Relaxed point defects in CaZnSi3O8 (P-1)

Each is one defect in a periodic cell, named by the atoms that it adds and removes. Nearby atoms may have rearranged, and its site needn't be the most stable one. Unless it was free, the lattice is the bulk crystal's, which may come from another functional.

One interstitial Be atom (BeCa12O96Si36Zn12, charge +2), loosely relaxed in r2SCAN:
157
Lattice="10.7997 7.2896 0.0122 10.8407 -7.2682 0.0217 2.7165 6.2948 -12.8605" pbc="T T T"
O 22.598 6.914 -12.757
O 8.159 6.857 -12.735
O 15.414 6.891 -12.715
Ca 11.821 8.063 -12.675
Ca 19.172 8.215 -12.689
Ca 15.565 0.846 -12.549
O 9.783 8.655 -11.643
Si 12.064 0.598 -11.485
O 6.212 4.367 -11.519
O 13.477 4.45 -11.496
O 17.235 8.456 -11.503
O 13.496 1.246 -11.421
O 10.817 1.621 -11.39
O 8.627 2.936 -11.427
O 15.874 2.951 -11.371
Si 19.385 5.123 -11.382
Si 4.848 5.193 -11.449
Si 12.085 5.232 -11.425
Si 8.457 7.788 -11.419
Si 15.791 7.781 -11.387
O 12.278 10.059 -11.422
O 20.946 4.573 -11.295
O 17.981 1.47 -11.219
O 14.63 8.901 -11.207
O 14.382 11.57 -10.964
O 18.278 4.096 -10.899
O 10.891 4.265 -10.897
Si 10.061 2.913 -10.704
Si 13.718 10.129 -10.676
Si 17.295 2.821 -10.632
O 4.875 6.59 -10.649
O 12.067 6.645 -10.649
Zn 6.832 2.828 -10.51
Zn 14.064 2.906 -10.478
Zn 10.565 9.944 -10.465
O 19.702 6.395 -10.377
O 11.775 -0.536 -10.264
Be 21.249 5.764 -10.224
O 8.582 6.746 -10.2
O 15.767 6.69 -10.197
O 9.935 2.642 -9.119
O 13.519 10.005 -9.077
O 17.131 2.708 -9.036
Zn 15.335 -0.718 -8.771
Zn 11.66 6.588 -8.774
Si 11.971 -0.635 -8.587
O 6.451 2.825 -8.642
O 13.614 2.837 -8.632
O 20.843 2.837 -8.646
O 21.717 5.349 -8.637
Si 8.411 6.592 -8.598
Si 15.587 6.588 -8.595
Zn 18.81 6.56 -8.612
O 7.61 5.22 -8.339
O 14.751 5.249 -8.316
O 13.417 -0.807 -7.994
O 11.276 0.664 -7.961
O 7.606 7.894 -8.04
O 14.877 7.945 -8.041
Si 6.419 4.228 -7.853
O 17.022 6.545 -7.854
O 9.847 6.595 -7.869
Si 13.601 8.942 -7.858
Si 17.177 1.621 -7.833
Si 9.969 1.664 -7.847
Si 13.574 4.24 -7.838
Si 20.74 4.206 -7.828
O 5.005 4.976 -7.796
O 12.163 4.983 -7.79
O 8.634 0.819 -7.665
O 15.806 0.822 -7.674
O 19.325 4.908 -7.706
O 12.239 8.131 -7.697
Ca 6.56 1.338 -6.684
Ca 13.795 1.356 -6.671
Ca 10.24 8.605 -6.661
O 17.486 2.544 -6.511
O 3.126 2.579 -6.549
O 10.276 2.602 -6.547
O 21.364 3.835 -6.36
O 6.787 3.734 -6.299
O 13.984 3.738 -6.302
Ca 17.651 4.948 -6.091
Ca 10.532 4.994 -6.129
Ca 14.292 -2.29 -6.042
O 12.187 -1.75 -5.195
O 8.457 5.482 -5.174
O 4.928 1.323 -5.061
O 12.094 1.323 -5.094
O 19.381 1.361 -5.067
O 15.649 5.488 -5.145
Si 10.825 -2.551 -5.006
O 7.28 -0.291 -4.969
Si 3.515 2.064 -5.005
Si 10.692 2.083 -5.008
Si 17.958 2.079 -4.982
Si 7.094 4.683 -4.991
Si 14.297 4.667 -4.982
O 10.863 7.048 -4.956
O 9.541 -1.568 -4.854
O 14.513 -0.173 -4.883
O 16.641 -1.59 -4.829
O 13.013 5.652 -4.813
O 9.498 1.1 -4.512
O 13.131 8.347 -4.532
O 16.82 1.072 -4.418
Si 8.724 -0.288 -4.251
Si 15.957 -0.255 -4.173
O 3.489 3.457 -4.191
O 10.693 3.479 -4.211
O 17.937 3.495 -4.213
Si 12.303 7.002 -4.237
Zn 5.461 -0.278 -4.086
Zn 12.682 -0.218 -4.059
Zn 9.043 7.01 -4.118
O 10.866 -3.64 -3.813
O 14.377 3.575 -3.794
O 7.11 3.659 -3.747
O 8.592 -0.464 -2.649
O 15.878 -0.448 -2.561
O 12.182 6.87 -2.634
Zn 17.545 3.478 -2.36
Zn 13.953 -3.821 -2.301
Zn 10.365 3.408 -2.348
Si 10.704 -3.825 -2.212
O 5.073 -0.295 -2.224
O 12.304 -0.284 -2.197
O 19.545 -0.323 -2.216
Si 7.06 3.449 -2.154
Si 14.273 3.459 -2.191
O 9.898 -5.197 -1.95
O 6.273 2.079 -1.868
O 13.433 2.133 -1.862
O 9.921 -2.529 -1.607
O 13.587 4.824 -1.61
O 12.127 -3.861 -1.452
Si 19.506 1.099 -1.469
O 8.528 3.417 -1.491
O 15.724 3.402 -1.486
O 6.34 4.752 -1.451
Si 8.644 -1.527 -1.436
Si 15.897 -1.51 -1.353
Si 5.062 1.093 -1.416
Si 12.271 1.106 -1.384
O 18.097 1.843 -1.423
Si 12.284 5.791 -1.443
O 10.852 1.835 -1.312
O 3.667 1.866 -1.335
O 10.948 4.939 -1.266
O 7.276 -2.32 -1.238
O 14.525 -2.286 -1.176
Ca 8.939 5.428 -0.374
Ca 5.177 -1.807 -0.311
Ca 12.415 -1.801 -0.279
O 1.769 -0.57 -0.129
O 8.967 -0.598 -0.117
O 16.267 -0.586 0.009

One interstitial Be atom (BeCa12O96Si36Zn12), loosely relaxed in r2SCAN:
157
Lattice="10.7997 7.2896 0.0122 10.8407 -7.2682 0.0217 2.7165 6.2948 -12.8605" pbc="T T T"
O 8.176 6.9 -12.761
O 15.388 6.899 -12.744
O 22.579 6.871 -12.718
Ca 11.961 8.032 -12.66
Ca 15.519 0.842 -12.536
Ca 19.161 8.087 -12.522
O 9.831 8.777 -11.987
O 13.524 4.401 -11.557
O 17.076 8.585 -11.564
O 12.195 10.199 -11.636
O 13.459 1.275 -11.516
O 20.731 4.193 -11.536
O 6.239 4.442 -11.509
Si 4.834 5.202 -11.45
Si 8.56 7.913 -11.515
Si 12.084 0.484 -11.385
O 8.643 2.891 -11.383
Si 19.401 5.09 -11.407
Si 12.128 5.166 -11.444
Si 15.674 7.838 -11.429
O 10.804 1.494 -11.28
O 15.865 2.876 -11.339
O 14.393 8.849 -11.341
Be 10.54 10.045 -11.267
O 18.091 1.573 -11.233
O 10.936 4.175 -10.968
O 14.409 11.515 -11.012
O 18.114 4.229 -10.921
Si 13.583 10.156 -10.785
Si 10.096 2.84 -10.684
Si 17.312 2.866 -10.626
O 19.464 6.476 -10.585
O 4.82 6.594 -10.644
O 12.154 6.553 -10.64
Zn 14.034 2.85 -10.493
Zn 6.822 2.863 -10.53
O 12.076 -0.601 -10.191
O 15.671 6.767 -10.225
O 8.736 6.928 -10.235
Zn 10.806 9.176 -9.283
O 13.496 9.998 -9.164
O 10.017 2.686 -9.083
O 17.158 2.737 -9.027
Zn 15.233 -0.659 -8.766
Zn 18.872 6.598 -8.763
Zn 11.592 6.688 -8.81
O 6.399 2.862 -8.677
O 13.52 2.899 -8.656
Si 8.42 6.647 -8.658
Si 11.949 -0.798 -8.59
Si 15.569 6.616 -8.622
O 7.676 5.209 -8.517
O 11.096 -2.149 -8.343
O 14.803 5.232 -8.328
O 20.345 2.818 -8.127
O 7.453 7.801 -8.066
O 11.24 0.554 -7.98
O 14.767 7.913 -8.044
O 13.408 -0.823 -7.893
Si 10.007 1.625 -7.871
Si 6.459 4.289 -7.93
Si 13.561 4.294 -7.852
O 17.021 6.627 -7.927
Si 13.573 8.997 -7.89
Si 17.133 1.64 -7.841
O 5.072 5.075 -7.81
O 12.195 5.123 -7.779
O 9.807 6.674 -7.825
O 8.604 0.892 -7.738
O 15.709 0.927 -7.711
Si 20.684 4.293 -7.614
O 12.151 8.288 -7.642
O 19.391 5.214 -7.503
Ca 13.66 1.335 -6.759
Ca 6.609 1.371 -6.724
O 3.166 2.628 -6.595
O 10.337 2.569 -6.565
O 17.471 2.533 -6.5
O 6.862 3.796 -6.385
Ca 10.203 8.712 -6.392
O 13.952 3.757 -6.314
Ca 17.6 4.981 -6.152
Ca 14.256 -2.26 -6.113
O 21.294 3.852 -6.134
Ca 10.533 5.016 -6.149
O 8.468 5.516 -5.175
O 15.611 5.534 -5.181
O 12.239 -1.776 -5.095
O 4.937 1.326 -5.11
O 7.296 -0.304 -4.957
O 14.516 -0.177 -4.957
O 12.09 1.322 -5.04
Si 3.526 2.073 -5.049
Si 10.692 2.091 -5.007
Si 17.896 2.108 -4.95
Si 7.117 4.688 -5.033
Si 14.284 4.678 -4.992
Si 10.864 -2.532 -4.852
O 19.323 1.396 -4.941
O 10.842 7.036 -4.875
O 16.659 -1.604 -4.818
O 12.984 5.643 -4.81
O 9.625 -1.516 -4.627
O 13.129 8.34 -4.624
O 9.465 1.148 -4.509
O 16.777 1.075 -4.406
Si 15.933 -0.268 -4.202
Si 8.718 -0.247 -4.194
O 3.482 3.437 -4.198
O 10.69 3.505 -4.241
O 17.835 3.529 -4.194
Si 12.315 7.009 -4.23
Zn 5.469 -0.261 -4.096
Zn 9.004 7.012 -4.068
Zn 12.732 -0.219 -4.049
O 7.17 3.574 -3.868
O 14.403 3.618 -3.781
O 10.943 -3.656 -3.692
O 15.779 -0.464 -2.604
O 8.527 -0.356 -2.588
O 12.276 6.916 -2.623
Zn 10.34 3.429 -2.373
Zn 13.923 -3.848 -2.306
Si 7.062 3.403 -2.263
Zn 17.503 3.477 -2.315
O 5.037 -0.314 -2.236
O 12.342 -0.336 -2.192
O 19.47 -0.246 -2.198
Si 14.271 3.451 -2.179
Si 10.699 -3.803 -2.106
O 6.181 2.087 -2.003
O 9.893 -5.175 -1.855
O 13.457 2.089 -1.926
O 6.373 4.764 -1.67
O 9.863 -2.499 -1.621
O 8.513 3.356 -1.566
O 13.517 4.773 -1.588
Si 12.26 5.803 -1.452
Si 8.609 -1.484 -1.43
Si 15.92 -1.541 -1.409
Si 5.027 1.088 -1.443
Si 12.289 1.08 -1.433
Si 19.479 1.142 -1.381
O 10.876 1.821 -1.411
O 15.698 3.405 -1.435
O 10.876 5.02 -1.359
O 12.12 -3.817 -1.347
O 3.613 1.826 -1.344
O 18.08 1.904 -1.316
O 14.574 -2.361 -1.192
O 7.24 -2.273 -1.249
Ca 8.807 5.485 -0.454
Ca 5.194 -1.811 -0.277
Ca 12.555 -1.797 -0.197
O 1.752 -0.576 -0.132
O 8.97 -0.594 -0.101
O 16.309 -0.64 -0.082

One interstitial Be atom (BeCa12O96Si36Zn12, charge +1, atomic moments summing to 0.7 μB), loosely relaxed in r2SCAN:
157
Lattice="10.7997 7.2896 0.0122 10.8407 -7.2682 0.0217 2.7165 6.2948 -12.8605" pbc="T T T"
O 8.248 6.935 -12.737
O 15.35 6.9 -12.747
O 22.574 6.907 -12.73
Ca 11.942 8.042 -12.669
Ca 15.521 0.856 -12.546
Ca 19.115 8.113 -12.539
O 9.839 8.816 -11.731
O 13.465 1.317 -11.56
O 17.028 8.616 -11.579
O 20.719 4.288 -11.547
O 13.499 4.425 -11.53
O 6.235 4.451 -11.509
O 12.124 10.208 -11.487
Si 12.094 0.524 -11.404
O 8.628 2.894 -11.38
O 15.853 2.912 -11.354
Si 19.353 5.145 -11.416
Si 4.832 5.212 -11.445
Si 12.097 5.176 -11.444
Si 15.646 7.84 -11.435
Si 8.524 7.916 -11.45
O 10.814 1.526 -11.271
O 14.345 8.844 -11.328
Be 10.483 10.178 -11.338
O 18.047 1.569 -11.249
O 14.408 11.513 -10.984
O 10.9 4.203 -10.946
O 18.129 4.222 -10.902
Si 10.076 2.85 -10.671
Si 13.585 10.164 -10.749
Si 17.29 2.877 -10.631
O 19.421 6.528 -10.601
O 4.816 6.6 -10.637
O 12.099 6.568 -10.632
Zn 6.809 2.867 -10.525
Zn 14.032 2.861 -10.495
O 12.12 -0.558 -10.208
O 15.669 6.778 -10.223
O 8.695 6.922 -10.191
Zn 11.112 9.016 -9.304
O 9.975 2.695 -9.071
O 13.425 9.972 -9.133
O 17.155 2.708 -9.034
Zn 15.26 -0.673 -8.753
Zn 11.607 6.499 -8.78
Zn 18.877 6.589 -8.763
O 6.416 2.851 -8.663
Si 11.994 -0.736 -8.606
O 13.597 2.858 -8.64
Si 8.417 6.635 -8.614
Si 15.59 6.606 -8.622
O 20.63 2.818 -8.458
O 7.61 5.245 -8.472
O 11.148 -2.09 -8.36
O 14.804 5.234 -8.329
O 11.276 0.603 -7.997
O 7.583 7.878 -7.985
O 14.796 7.91 -8.035
O 13.439 -0.783 -7.893
Si 10.011 1.629 -7.861
Si 6.43 4.27 -7.9
O 17.037 6.614 -7.921
Si 13.593 8.961 -7.859
Si 17.173 1.644 -7.82
Si 13.615 4.246 -7.83
Si 20.754 4.264 -7.758
O 5.023 5.019 -7.801
O 9.835 6.603 -7.834
O 8.637 0.842 -7.706
O 15.789 0.87 -7.667
O 12.216 5.02 -7.736
O 19.375 5.053 -7.673
O 12.161 8.224 -7.68
Ca 13.725 1.322 -6.722
Ca 6.629 1.36 -6.706
O 3.142 2.601 -6.576
O 10.325 2.568 -6.549
O 17.497 2.574 -6.502
Ca 10.106 8.65 -6.488
O 6.854 3.786 -6.359
O 14.013 3.736 -6.294
O 21.237 3.784 -6.238
Ca 14.217 -2.272 -6.115
Ca 10.551 4.98 -6.099
Ca 17.658 4.996 -6.144
O 12.158 -1.798 -5.163
O 8.48 5.52 -5.182
O 15.634 5.539 -5.171
O 4.949 1.34 -5.093
O 7.282 -0.274 -4.965
O 14.494 -0.221 -4.952
O 12.109 1.322 -5.048
O 19.305 1.39 -4.951
Si 3.532 2.069 -5.025
Si 10.703 2.073 -5.002
Si 7.128 4.696 -5.021
Si 14.308 4.681 -4.978
Si 10.791 -2.578 -4.944
Si 17.882 2.116 -4.947
O 10.848 7.055 -4.91
O 16.673 -1.596 -4.809
O 12.991 5.636 -4.813
O 9.532 -1.573 -4.745
O 13.15 8.324 -4.599
O 9.498 1.105 -4.508
O 16.736 1.09 -4.451
Si 8.713 -0.271 -4.222
Si 15.921 -0.269 -4.211
O 3.474 3.445 -4.198
O 10.686 3.482 -4.22
O 17.833 3.529 -4.181
Si 12.31 7.002 -4.236
Zn 5.468 -0.257 -4.081
Zn 12.688 -0.263 -4.08
Zn 9.013 7.019 -4.074
O 10.868 -3.67 -3.755
O 7.206 3.605 -3.831
O 14.413 3.627 -3.762
O 8.549 -0.399 -2.617
O 15.777 -0.441 -2.61
O 12.228 6.9 -2.629
Zn 10.327 3.44 -2.359
Zn 13.933 -3.849 -2.305
Zn 17.485 3.48 -2.31
Si 10.688 -3.805 -2.158
O 5.085 -0.297 -2.207
O 12.315 -0.317 -2.215
O 19.469 -0.234 -2.203
Si 7.066 3.446 -2.231
Si 14.262 3.464 -2.163
O 6.221 2.111 -1.954
O 9.845 -5.147 -1.888
O 13.44 2.106 -1.909
O 9.918 -2.477 -1.614
O 6.346 4.788 -1.643
O 13.507 4.79 -1.584
O 8.501 3.404 -1.49
O 12.117 -3.851 -1.415
Si 8.631 -1.497 -1.435
Si 15.885 -1.516 -1.414
Si 5.063 1.106 -1.42
Si 12.27 1.09 -1.44
Si 19.453 1.162 -1.395
O 10.852 1.83 -1.402
O 15.687 3.426 -1.415
Si 12.246 5.805 -1.442
O 3.646 1.834 -1.325
O 18.039 1.891 -1.323
O 10.87 5.007 -1.314
O 7.272 -2.298 -1.233
O 14.539 -2.338 -1.206
Ca 8.831 5.556 -0.458
Ca 5.222 -1.805 -0.261
Ca 12.48 -1.805 -0.251
O 1.727 -0.569 -0.122
O 8.964 -0.583 -0.107
O 16.249 -0.611 -0.085

One interstitial Co atom (Ca12CoO96Si36Zn12, charge +3, atomic moments summing to 3.8 μB), loosely relaxed in r2SCAN:
157
Lattice="10.7997 7.2896 0.0122 10.8407 -7.2682 0.0217 2.7165 6.2948 -12.8605" pbc="T T T"
O 8.256 6.815 -12.751
Ca 15.315 0.785 -12.686
O 15.471 6.911 -12.705
O 22.565 6.89 -12.714
Ca 19.184 8.237 -12.708
Ca 11.779 8.068 -12.633
O 13.331 1.43 -11.612
O 20.853 4.47 -11.638
Si 19.369 4.995 -11.557
O 6.24 4.477 -11.477
O 13.589 4.541 -11.471
O 17.259 8.521 -11.487
O 9.761 8.626 -11.528
Si 12.027 0.543 -11.409
O 15.828 2.765 -11.408
O 8.637 2.984 -11.433
Si 4.827 5.224 -11.441
Si 12.133 5.208 -11.43
Si 8.512 7.651 -11.373
Si 15.83 7.807 -11.372
O 12.293 10.043 -11.419
O 10.651 1.422 -11.224
O 18.341 3.741 -11.229
O 14.628 8.878 -11.195
O 7.087 8.422 -11.125
O 11.045 4.092 -10.991
O 14.414 11.538 -10.976
Si 17.277 2.579 -10.821
Si 10.06 2.871 -10.693
O 4.75 6.635 -10.671
Si 13.727 10.118 -10.674
O 12.023 6.602 -10.632
Zn 10.521 10.145 -10.616
Zn 6.841 2.906 -10.503
Zn 13.969 2.895 -10.507
O 12.165 -0.513 -10.192
O 19.081 5.851 -10.2
O 8.702 6.569 -10.195
O 15.84 6.739 -10.158
O 9.91 2.794 -9.083
O 17.377 2.808 -9.143
Co 18.785 4.17 -9.143
O 13.544 10.023 -9.073
Zn 15.273 -0.659 -8.783
O 20.538 3.226 -8.831
Zn 11.666 6.604 -8.761
Si 12.066 -0.574 -8.586
O 13.645 2.85 -8.63
O 6.375 2.888 -8.644
Si 8.472 6.546 -8.592
Si 15.601 6.61 -8.568
Zn 18.78 6.879 -8.623
O 14.848 5.214 -8.338
O 7.547 5.282 -8.278
O 11.302 -1.966 -8.238
O 11.186 0.676 -8.063
O 7.76 7.961 -8.138
O 14.785 7.898 -8.005
O 13.492 -0.565 -7.854
Si 17.325 1.659 -7.891
Si 9.998 1.756 -7.859
Si 13.553 8.958 -7.863
O 15.924 0.948 -7.831
Si 6.354 4.282 -7.834
Si 13.633 4.256 -7.845
O 4.95 5.047 -7.776
O 12.244 5.035 -7.773
O 9.875 6.541 -7.808
O 17.031 6.597 -7.795
Si 20.907 4.402 -7.742
O 12.135 8.231 -7.739
O 8.591 1.022 -7.633
O 19.444 5.146 -7.608
Ca 6.532 1.431 -6.615
Ca 13.95 1.405 -6.622
O 3.083 2.593 -6.555
O 17.654 2.62 -6.605
Ca 10.197 8.547 -6.554
O 10.37 2.631 -6.532
O 21.27 3.733 -6.301
O 6.73 3.774 -6.29
O 14.051 3.778 -6.302
Ca 14.115 -2.268 -6.134
Ca 10.606 4.979 -6.099
Ca 17.718 5.062 -5.947
O 8.515 5.431 -5.175
O 12.067 -1.775 -5.118
O 12.195 1.344 -5.096
O 15.677 5.534 -5.095
O 19.31 1.283 -5.02
O 4.882 1.368 -5.045
Si 3.464 2.101 -5.007
Si 10.773 2.069 -5.013
Si 17.935 2.085 -5.024
Si 7.126 4.678 -4.976
Si 14.324 4.701 -4.973
Si 10.727 -2.607 -4.949
O 14.49 -0.268 -4.919
O 7.277 -0.174 -4.905
O 10.85 7.034 -4.91
O 9.408 -1.644 -4.845
O 13.031 5.681 -4.823
O 16.737 -1.544 -4.739
O 9.619 1.03 -4.551
O 16.669 1.147 -4.64
O 13.082 8.38 -4.54
Si 8.739 -0.269 -4.227
Si 15.94 -0.23 -4.221
O 10.743 3.439 -4.171
O 3.438 3.494 -4.2
O 17.908 3.483 -4.231
Si 12.305 7.013 -4.219
Zn 5.435 -0.199 -4.054
Zn 12.677 -0.23 -4.056
Zn 9.024 6.942 -4.064
O 10.757 -3.711 -3.785
O 7.172 3.597 -3.777
O 14.378 3.596 -3.798
O 8.654 -0.424 -2.626
O 15.852 -0.284 -2.599
O 12.228 6.877 -2.618
Zn 17.561 3.486 -2.364
Zn 13.977 -3.815 -2.296
Zn 10.32 3.375 -2.324
Si 10.683 -3.847 -2.175
O 12.284 -0.252 -2.191
O 19.549 -0.328 -2.177
O 5.008 -0.232 -2.217
Si 7.048 3.494 -2.171
Si 14.286 3.464 -2.197
O 9.96 -5.249 -1.864
O 13.407 2.166 -1.868
O 6.24 2.14 -1.848
O 9.897 -2.549 -1.583
O 17.118 -2.438 -1.602
O 13.641 4.838 -1.59
O 12.137 -3.826 -1.486
Si 15.863 -1.418 -1.451
O 15.739 3.387 -1.505
O 8.495 3.46 -1.457
Si 8.648 -1.51 -1.428
Si 5.061 1.135 -1.371
Si 12.275 1.129 -1.355
Si 19.52 1.088 -1.414
O 18.131 1.874 -1.426
Si 12.308 5.768 -1.45
O 7.251 -2.266 -1.293
O 14.491 -2.203 -1.282
O 10.836 1.824 -1.265
O 10.984 4.903 -1.308
O 3.667 1.916 -1.23
Ca 5.156 -1.806 -0.331
Ca 12.425 -1.786 -0.307
Ca 9.021 5.475 -0.309
O 1.747 -0.591 -0.134
O 8.988 -0.601 -0.106
O 16.169 -0.529 -0.05

One interstitial Co atom (Ca12CoO96Si36Zn12, charge +1, atomic moments summing to 2 μB), loosely relaxed in r2SCAN:
157
Lattice="10.7997 7.2896 0.0122 10.8407 -7.2682 0.0217 2.7165 6.2948 -12.8605" pbc="T T T"
O 15.396 6.862 -12.719
O 22.7 6.908 -12.707
O 8.058 6.96 -12.722
Ca 11.99 8.121 -12.553
Ca 19.092 8.147 -12.592
O 13.631 1.307 -11.646
O 13.487 4.443 -11.553
O 9.929 8.558 -11.628
O 17.045 8.625 -11.586
O 6.322 4.417 -11.506
O 20.685 4.47 -11.458
Si 12.225 0.55 -11.399
O 8.695 2.846 -11.407
Si 4.894 5.103 -11.395
Si 12.09 5.224 -11.436
Si 19.314 5.285 -11.393
Si 8.525 7.839 -11.413
Si 15.69 7.808 -11.404
O 12.237 10.209 -11.402
O 15.897 2.869 -11.296
O 14.378 8.774 -11.261
O 11.006 1.601 -11.226
O 18.226 1.69 -11.104
Co 15.641 0.966 -10.966
O 10.901 4.247 -10.925
O 18.056 4.366 -10.919
O 14.547 11.408 -10.833
Si 10.128 2.86 -10.667
Si 17.368 2.957 -10.583
O 12.116 6.601 -10.607
O 19.326 6.691 -10.611
Si 13.648 10.096 -10.635
Zn 6.883 2.828 -10.5
Zn 13.982 2.941 -10.469
O 4.881 6.447 -10.496
Zn 10.416 10.121 -10.544
O 12.309 -0.487 -10.175
O 8.547 6.746 -10.221
O 15.749 6.755 -10.185
O 9.945 2.695 -9.074
O 17.185 2.828 -8.982
O 13.459 9.917 -9.047
Zn 11.628 6.57 -8.762
Zn 18.863 6.63 -8.754
O 6.44 2.844 -8.651
O 20.85 2.842 -8.663
Si 12.047 -0.681 -8.588
Zn 15.287 -0.725 -8.582
O 13.593 2.866 -8.617
Si 8.384 6.612 -8.618
Si 15.607 6.596 -8.584
O 11.209 -2.039 -8.408
O 14.765 5.248 -8.333
O 7.522 5.284 -8.339
O 7.646 7.958 -8.057
O 11.259 0.626 -8.027
O 14.86 7.918 -7.982
Si 9.994 1.639 -7.854
Si 20.819 4.258 -7.898
O 9.813 6.563 -7.877
O 17.05 6.556 -7.87
O 13.453 -0.72 -7.798
Si 17.229 1.699 -7.819
Si 6.4 4.228 -7.833
Si 13.583 4.266 -7.811
O 19.411 5.005 -7.829
Si 13.553 8.879 -7.816
O 8.623 0.855 -7.657
O 15.859 0.893 -7.657
O 4.965 4.925 -7.714
O 12.175 5.008 -7.733
O 12.204 8.059 -7.623
Ca 6.551 1.331 -6.702
Ca 13.799 1.364 -6.651
Ca 10.164 8.629 -6.706
O 3.043 2.535 -6.514
O 10.344 2.576 -6.549
O 17.556 2.597 -6.487
O 6.838 3.726 -6.304
O 13.995 3.774 -6.275
O 21.215 3.782 -6.35
Ca 14.134 -2.323 -6.081
Ca 10.508 4.979 -6.13
Ca 17.792 5.002 -6.126
O 12.077 -1.817 -5.124
O 4.883 1.297 -5.065
O 8.478 5.469 -5.133
O 15.73 5.465 -5.141
Si 10.685 -2.578 -5.041
O 7.248 -0.203 -4.956
O 12.132 1.311 -5.049
O 19.367 1.332 -5.035
Si 3.486 2.058 -4.978
Si 10.732 2.078 -5.008
Si 17.957 2.081 -4.954
Si 7.118 4.656 -4.979
O 9.42 -1.561 -4.89
O 14.496 -0.241 -4.928
Si 14.366 4.67 -4.946
O 10.885 7.004 -4.888
O 16.678 -1.615 -4.8
O 13.117 5.685 -4.669
O 9.532 1.104 -4.515
O 16.779 1.067 -4.482
O 13.104 8.38 -4.389
Si 8.695 -0.239 -4.256
Si 15.942 -0.28 -4.217
O 3.504 3.479 -4.218
O 10.713 3.475 -4.209
O 17.941 3.475 -4.151
Si 12.314 6.998 -4.154
Zn 5.448 -0.276 -4.063
Zn 12.672 -0.279 -4.062
Zn 9.041 7.002 -4.076
O 10.619 -3.681 -3.858
O 7.163 3.583 -3.772
O 14.446 3.555 -3.779
O 8.572 -0.389 -2.651
O 15.819 -0.426 -2.612
O 12.154 6.876 -2.512
Zn 10.26 3.351 -2.366
Si 10.627 -3.723 -2.26
Zn 14.023 -3.743 -2.333
Zn 17.523 3.495 -2.302
O 12.321 -0.359 -2.187
O 5.029 -0.277 -2.195
O 19.537 -0.234 -2.178
Si 7.03 3.441 -2.171
Si 14.283 3.397 -2.183
O 13.496 2.026 -1.904
O 6.07 2.19 -1.883
O 10.024 -5.186 -1.821
O 12.115 -3.683 -1.645
O 9.821 -2.492 -1.621
O 13.47 4.701 -1.623
O 6.407 4.841 -1.578
O 8.47 3.318 -1.461
Si 15.933 -1.469 -1.39
Si 8.595 -1.442 -1.433
Si 4.94 1.127 -1.409
Si 12.293 1.051 -1.41
Si 19.539 1.15 -1.369
O 3.492 1.816 -1.43
O 10.89 1.809 -1.366
O 15.71 3.424 -1.435
Si 12.191 5.657 -1.405
O 7.226 -2.227 -1.254
O 18.172 1.956 -1.277
O 10.802 4.91 -1.292
O 14.602 -2.317 -1.171
Ca 12.191 -5.818 -0.78
Ca 5.231 -1.78 -0.261
Ca 8.743 5.432 -0.312
Ca 12.53 -1.826 -0.232
O 1.687 -0.736 -0.058
O 8.956 -0.546 -0.105
O 16.236 -0.516 -0.089
